Relaxed structures: P42/mnm ZnF2(110) on P42/mnm MgSb2O6(001)

2 cells of ZnF2(110) on 2 of MgSb2O6(001), with [1-10] along [110]; the film is strained by +5.0% and −0.7% in the plane and −2.0% along its normal. The learned potential PET-MAD placed the film on the substrate, for up to three pairs of terminations. DFT then relaxed up to 6 Å on each side of the interface, with the rest of the substrate held and the rest of the film rigid, and the same atoms of each slab alone.

The interface (48 F, 8 Mg, 48 O, 16 Sb and 24 Zn atoms), relaxed in r2SCAN+rVV10:
144
Lattice="4.6503 4.6503 0 -4.6503 4.6503 0 0 0 50.4" pbc="T T F"
O -1.277 3.37 6.712
O -3.37 5.928 6.716
O 1.28 5.928 6.716
O -1.277 8.02 6.712
Sb 0 0 7.152
Sb 0 4.65 7.152
Mg 2.325 2.324 8.326
Mg 2.325 6.974 8.326
O 0.914 3.735 8.628
O -0.915 5.564 8.628
O 3.736 5.564 8.628
O 0.915 8.385 8.628
O -1.405 3.246 10.124
O 3.245 3.246 10.124
O -3.246 6.054 10.125
O 1.405 6.054 10.125
Sb -4.649 4.649 10.164
Sb 0.001 4.649 10.164
O -0.921 0.924 11.629
Sb -2.325 2.325 11.623
O -3.727 3.727 11.63
O 0.923 3.727 11.63
O -0.921 5.574 11.629
Sb -2.324 6.975 11.623
Mg 0 0 13.192
O 1.437 1.437 13.192
O -1.437 3.213 13.192
O 3.213 3.213 13.192
Mg 0 4.65 13.192
O 1.437 6.087 13.192
Sb -2.325 2.325 14.742
Sb 2.325 2.325 14.742
O -0.921 0.921 14.777
O -3.729 3.729 14.777
O 0.921 3.729 14.777
O -0.921 5.571 14.777
O 1.404 1.404 16.234
O -1.404 3.246 16.234
O 3.246 3.246 16.234
O 1.404 6.055 16.234
Sb 0 0 16.269
Sb 0 4.65 16.269
O -0.888 0.888 17.819
Mg -2.325 2.325 17.819
Mg 2.325 2.325 17.819
O -3.762 3.762 17.819
O 0.888 3.762 17.819
O -0.888 5.539 17.819
O 1.4 1.41 19.388
O -1.4 3.243 19.385
Sb -0.003 4.646 19.377
Sb -4.646 4.653 19.386
O 1.389 6.055 19.394
O -1.389 7.892 19.395
O -0.91 0.934 20.876
Sb -2.327 2.328 20.858
Sb 2.324 2.326 20.857
O 0.906 3.714 20.866
O -3.694 3.765 20.878
O -0.958 5.538 20.877
O 3.269 3.279 22.346
O 1.336 6.053 22.34
O 1.482 1.483 22.463
O -1.415 3.115 22.451
Mg 0.037 0.048 22.639
Mg -0.065 4.62 22.555
Sb 2.319 2.563 23.896
Sb 2.213 6.846 23.893
O -3.64 3.649 24.085
O 0.971 3.869 24.098
O 3.409 5.428 24.291
O -1 6.024 24.518
F 1.026 1.528 25.12
F -1.365 3.367 25.221
Zn -2.983 4.433 25.801
F 1.545 6.373 25.794
F 2.53 3.241 26.016
Zn 0.463 3.34 26.026
Zn 3.266 5.25 26.384
Zn -0.563 6.455 26.449
F 0.061 8.605 26.686
F 0.231 4.796 27.122
F -0.338 2.08 27.352
F -2.245 5.232 27.381
F 2.499 4.884 28.191
F -0.285 6.905 28.331
F -2.25 2.735 29.323
F 1.873 2.284 29.422
Zn -0.192 2.387 29.418
Zn -2.387 4.853 29.402
Zn 1.057 5.857 29.421
F 0.214 0.346 29.481
Zn 3.406 3.603 29.518
F -0.367 4.443 29.59
F 2.216 4.762 30.715
F -0.109 7.087 30.715
F -0.108 2.44 31.416
F -2.433 4.765 31.416
Zn 1.052 1.276 32.689
F 2.468 2.682 32.689
Zn -1.273 3.601 32.689
F 4.289 4.517 32.689
Zn 2.216 4.762 32.689
F 0.143 5.007 32.689
F 1.964 6.843 32.689
Zn -0.109 7.087 32.689
F -0.109 2.437 33.961
F -2.434 4.762 33.961
F 2.217 4.765 34.662
F -0.108 7.09 34.662
F 0.143 0.356 35.936
F 1.964 2.192 35.935
Zn -0.109 2.437 35.935
F -2.182 2.682 35.936
Zn 3.377 3.601 35.935
F -0.361 4.517 35.935
Zn -2.435 4.762 35.935
Zn 1.052 5.926 35.935
F 2.216 4.762 37.207
F -0.109 7.087 37.207
F -0.108 2.44 37.908
F -2.433 4.765 37.908
Zn 1.055 1.276 39.14
Zn -1.27 3.601 39.14
F 2.462 2.684 39.17
F 4.298 4.52 39.172
Zn 2.217 4.764 39.209
F 0.137 5.009 39.17
F 1.973 6.845 39.172
Zn -0.108 7.09 39.209
F -0.111 2.432 40.422
F -2.436 4.757 40.422
F 2.224 4.774 41.171
F -0.101 7.099 41.171
Zn -0.104 2.437 42.364
Zn -2.429 4.763 42.364
F 0.206 0.423 42.562
F 1.915 2.129 42.562
F -2.119 2.748 42.562
Zn 3.388 3.598 42.6
F -0.41 4.454 42.562
Zn 1.063 5.923 42.6
F 2.226 4.759 43.673
F -0.099 7.085 43.673

The strained slab of P42/mnm ZnF2(110) alone (48 F and 24 Zn atoms), relaxed in r2SCAN+rVV10:
72
Lattice="4.6503 4.6503 0 -4.6503 4.6503 0 0 0 32" pbc="T T F"
F -0.101 2.435 6.65
F -2.426 4.759 6.65
Zn 1.061 1.272 7.713
Zn -1.264 3.597 7.713
F 2.527 2.743 7.758
F 4.241 4.455 7.758
F 0.203 5.067 7.758
F 1.916 6.781 7.758
Zn 2.222 4.762 7.962
Zn -0.103 7.086 7.962
F -0.105 2.438 9.148
F -2.431 4.763 9.148
F 2.219 4.762 9.893
F -0.106 7.087 9.893
F 0.136 0.354 11.144
F 1.975 2.194 11.144
Zn -0.107 2.437 11.105
F -2.189 2.679 11.144
F -0.35 4.519 11.144
Zn -2.432 4.762 11.105
Zn 3.381 3.599 11.182
Zn 1.055 5.924 11.182
F 2.217 4.761 12.403
F -0.108 7.087 12.403
F -0.107 2.439 13.105
F -2.432 4.764 13.105
Zn 1.053 1.275 14.378
F 2.47 2.681 14.378
Zn -1.272 3.6 14.378
F 4.29 4.517 14.378
Zn 2.217 4.761 14.377
F 0.144 5.006 14.378
F 1.965 6.842 14.378
Zn -0.108 7.086 14.377
F -0.108 2.436 15.65
F -2.433 4.761 15.65
F 2.218 4.764 16.351
F -0.107 7.089 16.351
F 0.144 0.356 17.624
F 1.965 2.191 17.624
Zn -0.108 2.436 17.623
F -2.181 2.681 17.624
Zn 3.378 3.6 17.624
F -0.36 4.517 17.624
Zn -2.433 4.761 17.623
Zn 1.053 5.925 17.624
F 2.217 4.761 18.896
F -0.108 7.087 18.896
F -0.107 2.439 19.597
F -2.432 4.764 19.597
Zn 1.056 1.275 20.829
Zn -1.269 3.6 20.829
F 2.463 2.683 20.859
F 4.299 4.519 20.86
Zn 2.218 4.764 20.898
F 0.138 5.008 20.859
F 1.974 6.844 20.86
Zn -0.107 7.089 20.898
F -0.11 2.431 22.111
F -2.435 4.757 22.111
F 2.225 4.773 22.859
F -0.1 7.098 22.859
Zn -0.103 2.437 24.053
Zn -2.428 4.762 24.053
F 0.207 0.422 24.25
F 1.916 2.128 24.251
F -2.118 2.747 24.25
Zn 3.389 3.597 24.289
F -0.409 4.453 24.251
Zn 1.064 5.922 24.289
F 2.227 4.758 25.362
F -0.098 7.084 25.362
